Relaxed structures: amorphous Ge19Se50Te31

A learned potential made each cell by melting and quenching, and DFT then relaxed it at 0 K.

A cell of the glass, with its volume free (Ge19Se50Te31), relaxed in r2SCAN+rVV10:
100
Lattice="14.895 0 0 0 14.895 0 0 0 14.895" pbc="T T T"
Se 1.157 3.557 0.031
Te 11.175 1.032 0.148
Se 10.656 8.108 0.284
Te 6.317 2.191 0.381
Ge 0.958 12.426 0.585
Te 7.562 6.551 0.704
Te 5.489 4.79 1.024
Te 2.468 14.473 1.051
Ge 12.456 9.359 1.235
Te 10.5 3.534 1.338
Se 9.374 11.187 1.556
Te 13.46 0.514 1.662
Ge 3.665 10.373 1.715
Se 12.349 11.691 1.673
Se 3.772 8.021 1.775
Se 5.655 11.618 1.781
Te 8.35 13.648 2.24
Ge 0.936 3.654 2.382
Se 14.623 11.542 2.432
Te 9.325 6.082 2.885
Te 6.993 1.416 3.012
Se 13.042 8.184 3.245
Se 2.339 5.406 3.251
Se 13.783 4.246 3.392
Se 9.296 9.765 3.368
Se 1.973 1.831 3.546
Ge 12.792 2.086 3.647
Se 10.44 2.434 3.628
Te 5.336 7.667 3.736
Se 2.604 10.85 3.794
Te 2.702 13.396 4.065
Se 11.05 13.732 4.18
Te 7.655 4.743 4.601
Te 11.656 9.76 4.708
Ge 2.662 3.691 4.84
Te 5.492 14.162 4.77
Se 11.364 5.474 5.479
Se 4.844 3.317 5.706
Se 13.513 1.46 5.823
Se 7.764 0.502 5.895
Ge 9.42 13.73 5.927
Te 3.76 8.025 6.001
Se 14.277 12.624 5.993
Ge 12.506 14.21 6.001
Se 14.493 7.844 6.15
Se 8.365 11.563 6.087
Ge 12.105 7.548 6.36
Se 7.718 6.487 6.474
Se 1.504 4.132 6.861
Te 4.726 12.441 6.99
Se 5.18 9.724 7.14
Ge 9.809 5.687 7.3
Ge 3.655 3.605 7.718
Se 10.922 14.019 7.774
Se 7.118 12.283 7.966
Se 0.387 7.16 8.224
Ge 14.328 12.095 8.285
Se 10.938 7.509 8.415
Se 9.286 3.699 8.451
Se 1.566 11.02 8.519
Se 12.954 10.236 8.854
Se 3.593 1.596 9.03
Se 13.082 4.046 9.079
Te 0.849 0.424 9.175
Ge 0.169 9.252 9.331
Se 4.616 4.971 9.375
Se 13.65 13.788 9.747
Ge 11.024 3.512 10.102
Te 6.579 8.132 10.154
Ge 14.524 2.511 10.3
Te 9.562 11.437 10.439
Ge 3.374 3.348 10.664
Se 1.191 4.258 10.813
Te 3.29 8.563 10.805
Se 11.132 1.282 10.882
Se 5.724 12.019 10.926
Se 7.435 2.561 11.116
Te 7.165 0.055 11.186
Ge 7.376 10.34 11.408
Se 11.864 8.445 11.489
Se 0.743 8.704 11.553
Se 10.374 4.945 11.922
Te 4.386 0.026 12.187
Te 6.402 6.383 12.252
Te 13.131 1.731 12.411
Te 11.343 10.827 12.361
Se 4.126 2.473 12.752
Te 3.658 6.668 12.84
Se 4.306 11.633 12.85
Te 8.717 3.335 13.246
Te 1.392 0.142 13.271
Se 13.149 5.364 13.534
Ge 12.381 7.58 13.605
Se 7.463 9.925 13.723
Se 14.53 13.157 13.665
Ge 6.189 11.868 14.364
Te 7.899 13.952 14.386
Se 14.117 8.992 14.497
Se 2.289 10.587 14.68
Te 0.487 6.024 14.772

A cell of the glass, with its volume free (Ge19Se50Te31), relaxed in r2SCAN+rVV10:
100
Lattice="14.8333 0 0 0 14.8333 0 0 0 14.8333" pbc="T T T"
Se 10.805 14.672 0.167
Ge 1.308 0.1 0.29
Se 6.985 13.53 0.553
Se 8.858 6.103 0.948
Se 2.482 12.935 0.93
Ge 9.762 3.874 0.966
Te 4.58 9.801 1.033
Ge 14.779 6.479 1.134
Te 10.098 10.283 1.189
Ge 8.766 0.128 1.298
Se 7.956 2.373 1.423
Se 14.443 0.919 1.752
Se 0.032 8.771 1.804
Te 5.995 5.444 1.97
Te 3.362 4.76 2.64
Ge 7.354 12.503 2.679
Se 11.13 4.337 2.829
Se 14.621 4.939 2.904
Se 3.835 8.251 2.918
Se 8.207 10.27 2.873
Te 14.425 11.985 3.024
Se 4.824 0.916 3.059
Se 12.19 7.96 3.462
Ge 1.653 8.958 3.533
Se 9.054 13.989 3.45
Te 11.566 2.077 3.905
Te 0.722 0.159 3.951
Se 5.447 12.102 4.027
Ge 3.985 2.838 4.207
Se 1.622 11.191 4.331
Ge 13.865 6.547 4.518
Te 10.006 7.275 4.584
Te 12.275 11.333 4.626
Ge 4.936 14.266 4.888
Te 9.197 1.906 5.25
Te 1.653 2.377 5.321
Se 1.008 7.571 5.365
Se 11.662 13.643 5.587
Se 5.715 3.621 5.683
Te 4.654 5.996 6.12
Se 9.658 9.189 6.225
Se 13.039 5.205 6.303
Se 2.988 14.035 6.284
Se 6.554 0.071 6.513
Se 6.661 7.44 6.513
Se 9.265 3.911 6.805
Se 3.947 12.063 7.22
Te 13.218 13.953 7.559
Te 2.89 8.259 7.868
Se 3.585 2.717 7.997
Te 0.144 5.613 7.994
Ge 5.905 13.187 8.016
Te 10.496 7.731 8.237
Te 13.516 9.396 8.151
Se 7.636 11.606 8.365
Te 1.192 10.402 8.513
Se 12.487 2.855 8.683
Se 9.194 0.708 8.757
Ge 10.079 2.925 8.806
Te 6.537 7.28 9.212
Se 11.81 12.654 9.229
Te 1.445 2.168 9.251
Se 1.571 14.473 9.522
Te 5.366 3.274 9.812
Ge 13.35 4.754 9.836
Te 4.635 9.248 9.95
Te 8.795 8.742 10.199
Se 5.649 13.954 10.244
Ge 10.489 14.332 10.326
Se 9.404 4.475 10.407
Ge 13.277 8.403 10.55
Se 11.876 6.436 10.72
Ge 7.168 12.144 10.655
Te 3.513 4.891 11.105
Se 0.587 7.964 11.513
Se 11.892 0.937 11.577
Se 14.519 4.072 11.794
Ge 2.099 14.304 11.825
Se 11.85 9.775 11.891
Se 6.383 10.361 11.945
Se 2.517 11.975 11.899
Te 13.252 11.915 12.038
Te 9.213 12.868 12.058
Te 7.602 3.851 12.342
Te 5.118 6.753 12.332
Se 8.044 1.324 12.527
Se 4.015 0.604 12.725
Ge 14.679 6.176 12.909
Se 0.142 0.004 13.038
Ge 10.323 1.409 13.283
Te 9.139 7.04 13.375
Se 11.119 3.544 13.893
Se 2.834 9.326 14.129
Se 8.663 9.473 14.06
Ge 1.699 11.447 14.052
Te 5.344 4.594 14.262
Se 14.165 11.319 14.346
Se 1.59 5.692 14.453
Se 12.932 6.68 14.457
Te 3.005 1.993 14.605

A cell of the glass, with its volume free (Ge19Se50Te31), relaxed in r2SCAN+rVV10:
100
Lattice="14.7619 0 0 0 14.7619 0 0 0 14.7619" pbc="T T T"
Te 13.705 3.934 0.077
Ge 5.378 10.054 0.174
Se 12.48 1.27 0.357
Te 0.256 6.602 0.435
Se 9.686 4.029 0.553
Te 8.664 1.67 1.223
Te 0.882 2.355 1.229
Se 3.971 11.72 1.21
Se 11.304 8.708 1.35
Te 5.69 4.07 1.365
Se 2.299 5.504 1.468
Te 7.603 13.326 1.63
Se 11.682 12.599 1.732
Ge 3.83 7.314 1.805
Te 0.271 10.375 1.801
Se 6.701 9.557 2.088
Ge 12.51 10.486 2.398
Se 5.767 6.241 2.676
Ge 4.702 10.413 3.064
Te 2.266 13.868 3.233
Se 12.619 5.934 3.646
Ge 11.246 7.93 3.602
Te 9.874 12.81 3.564
Te 4.436 0.706 3.717
Se 3.195 8.681 3.67
Ge 6.189 13.515 3.806
Te 0.32 2.912 3.859
Te 10.272 2.12 4.009
Te 8.97 5.165 4.125
Se 8.993 7.741 4.34
Te 13.423 0.701 4.5
Se 12.194 9.828 4.683
Te 7.758 1.708 5.025
Se 5.236 11.651 4.975
Te 14.556 6.761 5.052
Se 3.447 4.19 5.244
Se 11.879 13.106 5.42
Ge 0.741 14.147 5.351
Se 7.768 13.941 5.561
Se 11.599 3.07 6.143
Se 14.632 11.996 6.061
Se 5.432 4.313 6.521
Ge 9.916 4.694 6.549
Se 6.255 6.51 6.461
Se 14.539 4.873 6.838
Te 9.292 10.411 6.793
Se 1.779 0.669 7.052
Ge 2.142 4.931 7.105
Se 10.691 6.828 7.263
Se 2.433 7.28 7.373
Te 2 11.27 7.444
Te 10.713 12.688 7.921
Ge 4.714 7.453 8.022
Te 13.372 8.982 8.029
Se 5.131 9.797 8.031
Te 9.729 1.452 8.251
Se 8.59 3.803 8.334
Te 14.412 0.672 8.512
Se 7.531 0.287 8.648
Te 7.645 9.564 8.747
Se 2.701 3.514 8.92
Ge 11.012 6.43 9.577
Te 0.757 10.035 9.55
Se 12.194 4.423 10.07
Se 5.571 12.617 10.07
Se 12.142 8.477 10.202
Se 4.89 6.623 10.252
Se 9.684 12.1 10.373
Ge 7.82 13.473 10.399
Se 4.878 1.672 10.54
Ge 2.997 5.221 10.565
Se 8.886 6.59 10.65
Te 1.245 0.189 10.736
Se 0.722 5.898 10.7
Se 13.527 11.979 11.002
Te 12.064 14.152 11.558
Ge 5.269 14.365 11.656
Te 2.655 11.415 11.997
Se 0.464 2.104 12.251
Se 7.233 3.687 12.348
Te 11.006 3.958 12.322
Te 0.699 7.614 12.54
Se 7.496 14.459 12.533
Ge 5.024 2.833 12.593
Se 10.138 9.655 12.714
Se 3.309 4.464 12.781
Ge 9.544 7.341 12.816
Ge 0.261 11.822 12.877
Se 6.65 10.869 13.118
Ge 13.775 0.47 13.191
Se 11.601 6.23 13.342
Te 3.395 14.051 13.362
Te 10.258 0.376 14.032
Se 14.181 9.971 14.189
Se 8.74 10.727 14.245
Se 7.746 7.135 14.343
Ge 7.584 4.746 14.432
Se 3.929 8.251 14.397
Se 4.757 1.428 14.467
Se 0.093 13.549 14.479

A cell of the glass, with its volume free (Ge19Se50Te31), relaxed in r2SCAN+rVV10:
100
Lattice="14.8207 0 0 0 14.8207 0 0 0 14.8207" pbc="T T T"
Se 5.209 0.781 0.236
Te 1.99 6.547 0.181
Se 12.172 7.98 0.341
Ge 10.841 6.018 0.434
Te 2.03 10.748 0.354
Se 10.366 11.538 0.4
Ge 9.326 0.773 0.588
Se 8.309 2.924 0.668
Se 8.595 6.747 0.663
Ge 12.315 3.289 0.833
Se 11.713 0.944 0.913
Se 14.687 3.066 1.119
Se 0.333 9.262 1.172
Se 14.446 13.774 1.313
Ge 6.277 13.802 1.378
Se 5.072 4.45 1.647
Se 1.794 13.061 1.835
Se 4.758 9.263 2.104
Ge 4.716 2.164 2.156
Te 0.679 5.201 2.206
Se 8.501 14.12 2.265
Se 11.43 4.834 2.394
Se 2.524 1.487 2.642
Ge 8.096 2.835 3.03
Se 4.753 13.156 3.081
Se 11.569 12.114 3.256
Ge 13.623 13.254 3.507
Se 4.548 7.483 3.647
Ge 5.511 10.971 3.607
Se 7.865 10.836 3.811
Se 6.204 1.656 3.917
Se 7.964 5.016 4.009
Se 10.05 2.008 4.113
Te 0.509 11.571 4.42
Se 13.315 0.487 4.699
Se 11.177 8.725 4.655
Te 1.579 2.424 4.951
Ge 11.618 10.958 5.319
Ge 9.431 3.848 5.516
Se 1.125 8.345 5.492
Ge 3.486 8.573 5.49
Se 4.133 10.853 5.535
Te 2.971 4.662 5.596
Te 7.474 7.729 6.06
Ge 7.932 11.516 6.107
Te 11.385 5.36 6.228
Se 13.718 11.125 6.396
Ge 10.087 7.625 6.468
Se 7.085 13.685 6.559
Te 5.148 3.424 6.825
Se 10.141 12.015 6.835
Se 1.436 13.779 6.83
Ge 14.223 0.187 6.879
Se 8.275 2.573 7.208
Se 14.407 2.419 7.543
Se 7.037 9.761 7.491
Se 3.915 7.511 7.593
Ge 1.506 7.627 7.749
Te 10.455 1.391 7.888
Se 0.264 5.581 7.935
Te 4.865 13.853 7.976
Se 12.534 13.956 8.241
Se 8.237 5.362 8.512
Se 10.504 8.588 8.617
Te 2.655 11.027 9.043
Te 1.97 2.436 9.158
Te 1.978 14.462 9.271
Se 11.461 3.153 9.495
Te 5.334 4.08 9.494
Te 13.484 6.319 9.749
Te 0.634 9.163 9.693
Ge 8.863 7.267 9.78
Te 7.945 0.399 9.918
Ge 9.417 4.154 10.24
Te 13.646 12.863 10.276
Se 5.948 13.61 10.281
Se 6.898 8.48 10.352
Se 4.091 2.256 10.764
Te 10.639 11.879 10.987
Se 2.35 5.301 11.213
Te 4.267 10.783 11.237
Te 3.312 7.863 11.539
Se 9.882 6.077 11.589
Te 7.915 2.588 11.696
Te 12.012 9.666 11.899
Se 8.303 11.109 11.903
Te 14.545 1.737 12.074
Te 0.04 5.627 12.15
Te 5.85 6.923 12.192
Te 12.695 14.473 12.287
Te 2.812 13.326 12.547
Se 0.826 11.854 13.147
Se 8.842 14.613 13.306
Te 1.823 0.967 13.639
Se 11.585 4.368 13.652
Se 8.499 8.45 13.818
Ge 8.541 12.311 13.908
Ge 10.659 9.462 14.092
Te 3.845 4.586 14.211
Se 6.338 11.915 14.785

A cell of the glass, with its volume free (Ge19Se50Te31), relaxed in r2SCAN+rVV10:
100
Lattice="14.8924 0 0 0 14.8924 0 0 0 14.8924" pbc="T T T"
Te 14.677 1.617 0.068
Se 6.057 4.576 0.163
Ge 14.588 5.432 0.187
Se 1.941 11.378 0.361
Se 10.245 3.001 0.46
Te 8.416 14.27 0.629
Se 14.372 7.538 1.259
Se 14.109 3.592 1.617
Te 7.291 7.495 1.588
Te 4.2 11.635 1.562
Se 6.125 1.375 1.819
Se 11.039 6.255 1.862
Se 1.732 7.905 1.908
Ge 6.264 3.736 2.377
Ge 10.219 4.119 2.547
Se 12.755 14.444 2.476
Se 1.825 14.699 2.465
Se 2.514 3.679 2.716
Se 12.069 9.918 2.919
Te 5.562 8.116 3.607
Se 8.129 4.383 3.7
Se 4.458 4.487 3.822
Ge 14.743 14.405 3.785
Ge 2.2 1.65 3.962
Se 11.637 3.068 4.146
Se 6.263 10.618 4.095
Se 11.23 13.566 4.104
Te 1.436 8.701 4.276
Ge 12.546 11.61 4.548
Te 8.037 0.788 4.814
Se 14.817 12.254 4.798
Se 3.218 12.608 4.803
Se 12.772 6.737 4.887
Se 9.113 8.137 4.922
Ge 11.397 8.694 4.854
Se 0.166 1.425 5.202
Ge 7 13.216 5.203
Se 4.137 1.515 5.339
Ge 8.008 10.157 5.659
Ge 11.693 4.803 5.769
Te 1.673 6.431 5.807
Se 9.101 12.199 6.109
Te 6.159 5.837 6.313
Se 3.525 10.903 6.407
Ge 3.872 14.298 6.378
Se 12.116 10.267 6.492
Te 9.925 0.713 6.76
Se 9.706 5.091 7.027
Te 3.898 7.095 7.272
Se 5.892 13.735 7.412
Se 13.132 3.997 7.509
Se 6.006 3.664 7.671
Se 6.796 9.613 7.662
Se 2.071 14.243 7.949
Ge 2.431 11.938 8.26
Se 0.468 10.65 8.394
Te 12.03 12.899 8.586
Ge 11.298 4.808 8.776
Se 8.457 0.606 8.947
Te 12.591 0.63 9.131
Se 14 7.738 9.166
Te 8.759 9.815 9.308
Se 1.131 2.072 9.868
Te 6.972 4.33 9.911
Te 1.177 6.534 10.086
Te 11.783 6.986 10.1
Se 3.945 11.455 10.059
Ge 10.305 1.298 10.206
Te 13.96 11.738 10.218
Te 4.977 8.059 10.426
Se 3.32 1.991 10.717
Se 10.544 3.63 10.682
Se 14.726 3.499 11.213
Te 4.824 5.411 11.228
Te 7.275 8.952 11.613
Te 9.491 11.737 11.578
Se 2.443 10.681 11.678
Se 7.244 12.982 11.678
Te 12.076 9.527 12.34
Se 10.151 0.733 12.533
Se 6.392 1.681 12.54
Se 0.922 14.291 12.556
Ge 2.951 0.661 12.669
Te 13.265 1.931 12.657
Te 1.678 7.455 12.652
Ge 7.951 14.834 12.982
Se 4.424 13.74 13.125
Ge 2.406 12.52 13.212
Se 9.357 6.383 13.273
Se 12.926 5.599 13.385
Te 12.486 13.313 13.673
Se 1.804 5.29 13.984
Te 10.14 8.6 14.205
Te 13.606 10.868 14.231
Te 5.549 8.108 14.407
Te 5.847 10.842 14.407
Se 3.018 2.106 14.557
Ge 5.39 2.323 14.625
Ge 10.945 5.204 14.634
Te 10.074 12.234 14.633

A cell of the glass, with its volume free (Ge19Se50Te31), relaxed in r2SCAN+rVV10:
100
Lattice="14.8275 0 0 0 14.8275 0 0 0 14.8275" pbc="T T T"
Se 7.639 3.035 0.039
Se 1.385 9.05 0.122
Se 1.358 12.746 0.194
Te 0.72 3.311 0.413
Se 12.439 12.756 0.531
Te 14.338 14.47 0.558
Se 8.674 14.211 0.685
Te 2.745 6.858 0.831
Te 4.968 8.515 0.971
Ge 6.474 13.447 1.091
Se 11.724 1.671 1.218
Se 4.117 4.205 1.153
Te 10.109 5.356 1.84
Se 5.18 0.433 1.87
Ge 13.421 3.199 1.93
Se 12.646 5.475 1.91
Ge 6.852 2.151 2.124
Te 12.46 9.03 2.269
Se 7.175 11.496 2.259
Te 2.124 3.118 2.819
Te 7.251 7.418 2.818
Se 5.636 3.972 3.049
Se 14.541 10.302 3.04
Se 8.558 1.78 3.766
Te 14.389 2.515 4.183
Se 10.933 9.403 4.292
Se 3.855 10.856 4.338
Te 9.316 6.067 4.412
Se 0.845 6.757 4.423
Ge 6.122 11.539 4.372
Se 2 14.391 4.498
Te 5.29 6.885 4.789
Te 12.648 13.765 4.767
Ge 14.701 8.88 4.934
Te 7.676 3.641 5.284
Se 5.901 13.682 5.357
Se 7.744 10.268 5.53
Te 10.216 12.641 5.459
Ge 3.637 12.974 5.452
Ge 12.402 8.404 5.924
Se 12.323 5.998 6.011
Se 14.068 12.111 6.166
Se 5.484 2.211 6.417
Ge 14.668 6.093 6.468
Ge 6.477 8.479 6.467
Ge 0.892 13.778 6.557
Ge 12.58 1.142 6.664
Te 2.98 3.964 6.712
Se 1.268 9.705 6.705
Te 9.355 14.669 7.146
Se 3.672 6.266 7.333
Se 0.427 4.041 7.408
Se 8.181 7.19 7.475
Se 0.016 0.768 7.689
Se 2.774 12.833 7.661
Se 4.77 9.494 7.811
Se 9.957 3.512 7.963
Se 11.969 9.059 8.198
Te 0.228 8.02 8.293
Se 11.494 14.7 8.506
Te 6.489 1.463 8.595
Te 9.373 9.416 8.6
Se 7.903 3.49 9.201
Te 11.943 3.08 9.456
Se 6.744 12.334 9.695
Te 5.844 6.4 9.909
Te 6.032 9.882 9.985
Se 12.46 5.552 10.114
Te 9.485 12.171 10.099
Te 3.656 3.685 10.292
Se 1.438 2.515 10.65
Se 3.888 13.961 10.715
Te 8.344 6.039 11.18
Se 12.131 12.433 11.154
Se 2.413 7.057 11.415
Se 0.056 14.156 11.471
Se 2.076 10.903 11.585
Ge 2.13 0.474 11.664
Te 9.792 8.313 11.716
Se 14.028 8.462 11.837
Se 6.842 0.603 12.031
Ge 4.578 6.389 12.222
Ge 12.496 5.14 12.442
Te 8.031 11.626 12.442
Se 10.296 0.873 12.564
Ge 1.458 8.847 12.594
Se 4.389 4.059 12.748
Se 13.548 2.955 12.801
Ge 0.591 12.277 12.835
Ge 4.865 14.407 12.822
Te 12.873 11.274 13.252
Se 10.394 4.58 13.485
Te 6.482 7.524 13.655
Se 3.195 0.98 13.755
Ge 8.294 1.001 13.837
Ge 11.463 2.473 13.82
Te 13.585 6.977 13.903
Se 5.226 12.448 14.146
Se 9.535 10.996 14.412
Te 9.62 8.409 14.564
